Relaxed structures: amorphous Co79B12Nb9

A learned potential made each cell by melting and quenching, and DFT then relaxed it at 0 K.

A cell of the glass, with its volume free (12 B, 79 Co and 9 Nb atoms), relaxed in r2SCAN:
100
Lattice="10.2811 0 0 0 10.2811 0 0 0 10.2811" pbc="T T T"
Co 1.585 1.146 0.139
Co 5.962 6.442 0.184
Co 3.337 6.837 0.152
B 7.866 7.176 0.338
Co 0.288 3.669 0.437
Co 0.263 9.613 0.53
Co 3.011 9.591 0.667
Nb 5.726 0.265 0.815
Co 8.222 10.239 0.947
B 4.194 3.602 0.979
Co 6.17 4.129 1.104
Co 2.494 4.967 1.382
Co 9.98 1.604 1.51
Co 3.64 1.679 1.51
Co 9.215 8.03 1.736
Co 6.725 8.2 1.71
Nb 1.497 7.689 1.77
Co 4.39 8.024 1.877
Co 1.697 2.827 2.045
Co 7.849 5.999 2.032
Co 8.824 3.734 2.145
Co 0.141 5.437 2.064
Co 7.567 1.818 2.314
Co 1.593 0.226 2.495
Co 5.505 6.07 2.472
Co 4.159 3.981 2.949
Co 5.474 1.879 2.99
Co 4.178 10.067 2.959
Co 6.645 9.929 3.192
Co 3.36 6.246 3.282
B 9.733 6.917 3.265
Nb 9.172 0.168 3.417
Co 6.648 4.127 3.367
Co 8.021 7.925 3.838
Co 0.206 2.43 3.858
Co 1.682 4.302 3.854
Co 0.327 8.602 3.929
Co 2.692 8.609 3.943
Co 8.853 5.26 4.048
B 6.955 6.097 3.965
Nb 3.027 1.836 4.053
Co 1.254 6.498 4.195
B 7.086 1.241 4.393
Co 8.27 2.824 4.445
Co 5.323 8.172 4.366
Co 5.221 5.637 4.829
Co 1.285 0.289 4.922
Co 5.292 2.915 5.018
Co 5.292 0.427 5.101
Co 3.43 4.224 5.444
Co 7.5 9.762 5.535
Co 3.281 6.862 5.592
Co 9.638 6.865 5.631
Co 7.216 6.99 5.809
Co 1.427 2.882 5.906
Co 9.713 4.233 5.895
Co 9.714 9.275 5.992
Co 3.623 9.466 5.958
Nb 7.06 4.439 6.164
Co 1.383 5.456 6.23
B 5.199 7.199 6.231
Co 6.947 1.802 6.341
Nb 9.628 1.554 6.394
Co 1.588 8.311 6.384
Co 3.288 1.496 6.482
B 1.565 0.221 6.82
Co 6.121 8.782 7.076
Co 4.585 5.483 7.206
Co 4.984 3.175 7.379
Co 8.387 8.254 7.592
Co 2.748 3.861 7.683
Co 8.57 5.746 7.728
Co 3.895 7.93 7.718
Co 0.25 6.992 7.784
Co 8.369 3.145 7.894
Co 7.864 0.441 8.046
Nb 5.2 0.502 7.995
Co 1.476 1.771 8.108
Co 2.454 6.219 8.124
Co 6.336 6.752 8.18
Co 0.255 9.68 8.175
B 6.591 2.348 8.292
Nb 0.301 4.009 8.313
B 3.505 2.068 8.439
Co 2.789 10.049 8.403
Co 6.533 4.469 8.853
Co 9.751 1.371 9.329
Co 1.747 8.199 9.313
B 8.92 9.694 9.409
Co 4.312 4.859 9.535
B 2.22 4.886 9.583
Co 7.086 8.757 9.56
Co 9.483 7.777 9.668
Co 4.775 8.599 9.685
B 3.718 0.986 9.84
Co 5.143 2.498 9.782
Co 2.704 3.06 10.005
Co 8.496 5.233 10.101
Co 0.736 6.061 10.083
Nb 7.872 2.545 10.254

A cell of the glass, with its volume free (12 B, 79 Co and 9 Nb atoms), relaxed in r2SCAN:
100
Lattice="10.2905 0 0 0 10.2905 0 0 0 10.2905" pbc="T T T"
B 9.786 5.516 0.024
Co 9.057 3.253 0.142
Co 2.475 3.736 0.114
Co 6.185 5.732 0.246
Co 3.891 6.007 0.37
Co 1.569 5.951 0.577
Co 6.347 9.851 0.592
Co 10.182 7.718 0.656
Co 9.856 1.089 0.767
Co 6.755 3.619 0.771
Co 8.548 9.45 0.797
Co 2.336 8.077 0.97
Co 4.449 3.277 1.226
Co 1.624 2.068 1.598
Co 0.529 4.289 1.643
Co 6.983 7.635 1.629
Co 7.382 1.555 1.665
Co 0.597 9.589 1.839
Co 2.824 0.088 1.871
Co 5.025 0.989 1.898
Nb 8.693 5.647 2.041
Nb 4.695 8.386 1.963
Co 2.772 4.271 2.403
Co 9.541 2.635 2.556
B 7.719 3.522 2.589
Co 3.045 6.494 2.656
Nb 5.424 5.663 2.761
Co 0.65 7.22 2.796
Co 8.792 8.263 2.893
Co 8.798 0.333 3.015
B 0.494 1.048 2.963
Co 5.808 3.255 3.1
Co 3.586 2.22 3.256
Co 6.627 9.706 3.298
Co 2.408 8.623 3.473
Co 1.378 2.986 3.94
Co 1.221 5.342 3.897
Co 4.265 10.114 3.893
Co 7.35 4.98 3.997
Co 0.225 9.382 4.124
Co 2.097 0.68 4.196
Co 7.822 2.396 4.257
Co 4.516 7.658 4.504
Co 9.629 4.045 4.552
Co 9.387 6.424 4.582
B 2.669 6.682 4.611
Co 3.641 4.792 4.735
Co 10.027 1.343 4.821
B 5.703 4.215 4.887
Nb 5.527 1.768 5.013
Nb 7.21 7.659 4.973
Co 7.886 0.186 5.274
Co 1.024 7.544 5.321
Co 3.044 2.618 5.642
Co 5.558 6.008 5.784
Co 3 9.023 5.755
Co 5.477 9.677 5.838
B 8.932 2.647 5.928
B 3.576 0.665 5.976
Nb 7.808 4.784 6.318
Co 9.857 9.28 6.253
Co 0.586 2.883 6.444
Co 1.506 0.726 6.463
Nb 1.085 5.249 6.486
Co 3.204 6.736 6.535
Co 7.241 2.332 6.837
Co 5.177 3.767 6.763
B 3.476 4.754 6.87
Co 9.348 7.147 6.895
B 6.706 0.493 6.98
Co 9.339 0.96 7.189
Co 5.023 8.004 7.253
Co 7.651 9.014 7.252
Co 1.459 8.385 7.482
Co 4.935 1.564 7.557
Co 7.021 6.799 7.803
Nb 2.671 2.832 7.984
Co 9.201 3.149 8.012
B 0.671 10.192 8.007
Co 3.175 10.153 8.01
Co 4.926 5.821 8.201
Co 9.015 5.429 8.382
Co 5.7 9.868 8.511
Co 6.968 3.932 8.685
Co 2.638 5.427 8.654
Co 0.556 6.848 8.895
Co 9.504 9.138 8.88
Co 3.244 7.729 8.955
Co 0.577 1.654 9.059
Co 0.637 4.234 9.104
Nb 7.774 1.121 9.179
Co 4.68 3.8 9.296
B 7.392 8.934 9.315
Co 5.628 7.784 9.727
Co 1.524 9.707 9.83
Co 8.205 7.135 9.864
Co 5.485 1.67 9.967
Co 3.096 1.452 10.118
B 8.046 5.045 10.102
Co 4.031 9.649 10.2

A cell of the glass, with its volume free (12 B, 79 Co and 9 Nb atoms), relaxed in r2SCAN:
100
Lattice="10.2752 0 0 0 10.2752 0 0 0 10.2752" pbc="T T T"
B 6.372 6.971 0.088
Co 1.783 9.109 0.17
Co 7.683 5.364 0.376
Co 6.277 8.923 0.423
Co 1.476 3.112 0.523
Co 8.349 9.833 0.488
Co 4.213 7.603 0.658
Co 4.091 10.114 0.736
Co 6.117 3.624 0.903
Co 3.465 5.044 0.855
Co 6.05 0.944 1.054
Co 8.242 1.749 1.27
B 10.178 2.303 1.448
Nb 3.838 2.581 1.398
Co 9.909 8.351 1.421
B 8.049 3.678 1.484
Nb 10.03 4.846 1.495
Nb 1.705 6.84 1.467
Co 1.932 0.878 1.662
Co 5.569 5.971 1.673
Nb 7.685 7.41 2.104
B 1.109 9.376 2.222
Co 9.865 0.439 2.448
Co 3.05 8.936 2.354
Co 5.428 8.669 2.626
Co 2.298 4.443 2.768
Co 7.44 10.092 2.808
Co 4.278 0.568 3.036
Co 7.669 4.953 2.989
Nb 6.466 2.39 3.104
Co 4.838 4.343 3.079
Co 3.59 6.584 3.13
Co 0.972 2.563 3.152
Co 9.021 2.812 3.232
Co 9.731 6.794 3.314
B 1.536 6.005 3.75
Co 1.367 8.058 3.758
Co 1.779 0.258 3.926
Co 3.253 2.51 3.863
Co 5.945 6.428 3.971
Co 10.106 4.787 4.099
Co 9.208 9 4.077
Co 5.895 0.316 4.645
B 8.425 3.997 4.74
Co 6.876 8.401 4.662
Co 9.816 0.838 4.842
Nb 4.065 8.435 4.801
B 1.644 2.161 4.969
Co 1.791 4.315 5.133
Co 6.479 4.28 5.123
Co 8.086 6.152 5.125
Co 7.83 2.046 5.203
Co 5.016 2.521 5.213
Nb 4.219 5.257 5.394
Co 3.512 0.608 5.486
Co 2.118 6.706 5.574
Co 10.034 7.446 5.652
Co 10.12 3.024 5.813
Co 1.638 9.106 5.806
Co 7.902 10.064 5.898
B 5.791 7.328 6.11
Co 1.192 1.02 6.467
Co 2.905 2.848 6.52
Co 8.105 3.924 6.789
Co 0.133 5.468 6.751
Co 5.478 9.36 6.768
Co 7.823 7.748 6.934
B 3.336 9.332 6.943
Co 9.857 9.42 6.907
Nb 6.375 1.588 7.13
Co 6.507 5.713 7.134
B 1.259 3.846 7.207
Co 4.013 7.221 7.235
Co 4.992 3.702 7.34
Co 2.649 5.273 7.407
Co 9.07 1.49 7.576
Co 3.764 1.019 7.719
Co 1.431 7.639 7.732
B 9.856 3.715 7.866
B 9.645 7.351 7.85
Co 1.652 9.985 8.226
Co 7.67 9.72 8.349
Co 0.982 2.266 8.448
Co 5.974 7.844 8.536
Co 8.819 5.492 8.589
Co 7.049 3.8 8.811
Co 3.058 3.487 8.936
Co 3.693 8.867 8.907
Co 5.481 0.088 9.085
Co 0.94 4.773 9.17
Nb 5.11 5.401 9.228
Co 9.951 9.12 9.166
Co 7.462 1.565 9.448
Co 5.094 2.374 9.419
Co 2.695 6.508 9.383
Co 8.168 7.606 9.577
Co 2.691 1.158 9.738
Co 0.231 6.918 9.731
Co 9.288 3.228 9.824
Co 0.08 0.925 10.192

A cell of the glass, with its volume free (12 B, 79 Co and 9 Nb atoms), relaxed in r2SCAN:
100
Lattice="10.2771 0 0 0 10.2771 0 0 0 10.2771" pbc="T T T"
Co 8.373 5.679 0.052
Co 7.248 0.656 0.344
B 3.024 1.733 0.304
Co 2.465 7.332 0.521
Co 8.377 8.51 0.519
Co 3.311 9.514 0.499
Co 4.865 1.13 0.651
Co 1.005 5.567 0.761
B 10.11 3.878 0.85
Co 6.446 2.814 0.991
Co 1.945 3.29 1.005
Co 5.89 9.232 1.009
Nb 0.669 9.021 1.143
Co 3.433 5.207 1.343
Co 4.56 7.409 1.28
Nb 5.975 5.172 1.419
B 8.922 10.181 1.736
Co 0.071 1.935 1.786
Co 2.271 0.817 1.968
Co 8.411 3.977 1.994
B 4.31 10.151 2.108
Nb 9.386 6.346 2.268
Co 8.145 1.632 2.401
Nb 4.167 2.83 2.421
Co 6.999 7.572 2.358
B 9.171 8.683 2.645
Co 1.788 6.606 2.736
Co 5.988 0.947 2.838
Co 0.379 4.163 2.838
Co 2.833 8.774 2.759
Co 6.627 3.284 3.301
Co 4.103 6.5 3.325
Co 2.556 4.484 3.372
Co 5.152 8.73 3.361
Co 10.034 0.312 3.496
Co 7.623 9.632 3.55
Co 7.092 5.655 3.639
Co 3.765 0.763 3.822
Co 1.674 2.122 3.816
B 9.842 2.476 3.806
Co 0.544 8.32 3.911
Co 8.767 4.16 4.442
Co 5.038 4.752 4.374
Co 8.463 7.528 4.384
Co 0.424 6.071 4.605
Co 1.813 10.104 4.827
Co 2.81 7.756 4.919
Nb 7.92 1.568 5.04
B 3.915 9.358 4.989
Co 5.778 10.176 5.018
Co 5.459 2.334 5.166
Co 3.379 3.215 5.16
B 6.831 3.94 5.172
Co 0.802 3.817 5.255
Co 5.419 7.228 5.278
Co 2.796 5.511 5.433
Co 9.731 9.551 5.714
Co 0.062 1.521 5.765
B 9.308 5.341 5.92
Co 7.297 5.764 6.036
Co 3.834 0.783 6.131
Nb 7.332 8.85 6.381
Co 2.147 2.143 6.643
Co 9.353 7.242 6.589
Co 1.238 7.99 6.59
Co 5.033 4.942 6.659
Co 9.199 3.427 6.852
Co 4.625 8.907 6.903
Co 0.757 5.52 6.991
Co 6.031 0.859 7.068
Co 6.891 3.27 7.129
Co 3.465 6.921 7.211
Co 1.581 10.257 7.201
B 0.947 3.515 7.337
Co 4.48 2.779 7.47
Co 8.214 1.091 7.708
Co 2.88 4.506 7.654
Co 5.885 6.886 7.743
Co 8.662 5.357 8.015
Co 0.123 1.81 8.174
Nb 9.747 9.398 8.397
Co 8.027 7.516 8.52
Nb 3.882 0.545 8.662
Co 1.911 6.343 8.8
Co 2.121 8.659 8.792
Co 2.254 2.666 8.93
Co 6.555 9.422 8.874
Co 6.118 2.011 9.06
Co 0.403 4.286 9.124
Co 6.334 4.648 9.086
Co 4.461 8.2 9.206
Co 4.273 5.837 9.366
Co 10.153 7.075 9.56
Nb 8.414 3.078 9.665
Co 1.486 0.578 9.816
B 2.56 4.638 9.814
Co 4.289 3.415 9.981
B 0.379 2.402 10.104
Co 6.442 7.118 10.111
Co 9.41 0.671 10.179
